Crystal record: Cd2Ga8P8SeS (Pm)

Cd2Ga8P8SeS was derived from CdGa4P4S (R3m; itself a constructed crystal) by replacing 50% of the S by Se in an ordered pattern.

How was it computed?
VASP relaxed the cell in HSE06, with PBE PAW potentials (P, S, Ga_d, Se, Cd), a 450 eV cutoff, Gaussian smearing of 0.02 eV, 25% exact exchange screened at 0.2 1/Å, and energies, forces and stresses corrected to twice the k-points along each axis by r2SCAN's change. A copy was also relaxed with r2SCAN (VASP).

Computing times, on virtual CPUs of a shared AMD EPYC server
Method | k-points | One run
HSE06 (VASP) | 3×2×1 | not given
r2SCAN (VASP) | 6×4×2 | not given
SCAN (GPAW) | 6×4×2 | 12 min on 8 CPUs
HSE12s (VASP) | 3×2×1 | not given
One run is the wall time to compute the 20-atom cell from scratch, at fixed geometry with those k-points, plus any analysis of its bands, orbitals and charges, which differs between methods. Semilocal runs correct the energies, forces and stresses of HSE06 (VASP) for a coarse k-mesh, and a single run's time leaves them out.

The formation energy's elemental references include orthorhombic P and the S8 molecule. The HSE06 k-mesh is coarse, which can put its gap about 0.1 eV off.

Where are the atoms?
The crystal is monoclinic (Pm). Its primitive cell in extended XYZ format, in Å:
20
Lattice="1.9514 0 3.3798 5.8514 -0.0006 -3.3783 1.9492 16.2781 -1.1254" pbc="T T T"
P 3.909 2.576 -0.003
P 5.841 2.54 -3.373
P 3.89 11.967 0.007
P 5.861 11.987 -3.384
P 3.904 5.714 -2.254
P 1.948 5.685 1.129
P 5.855 8.849 -1.127
P 1.949 8.824 -1.125
Se 3.896 15.092 -2.25
S 7.805 15.067 -2.253
Ga 3.895 9.589 0.004
Ga 5.858 9.605 -3.382
Ga 3.903 3.34 -2.254
Ga 1.945 3.302 1.131
Ga 3.901 12.681 -2.252
Ga 7.798 12.76 -2.249
Ga 5.855 6.47 -1.127
Ga 1.947 6.447 -1.124
Cd 5.795 0.031 -3.346
Cd 3.958 0.079 -0.032

What is known of its stability?
At 0 K, the machine-learned potential SevenNet-l3i5+D3(BJ) finds no imaginary vibration in a supercell of 80 atoms.

What does the calculation predict?
Property | HSE06 | r2SCAN
Band gap (eV) | 2.27 | 1.81
Formation energy (eV/atom) | −0.522 | −0.537
Volume per atom (Å³) | 21.46 | 21.37

In HSE06 the gap is direct in this ordered cell; the valence edge is mainly P p; the conduction edge is mainly Ga s and P s. LDA in the program GPAW disagrees on the band gap, giving 1.18 eV.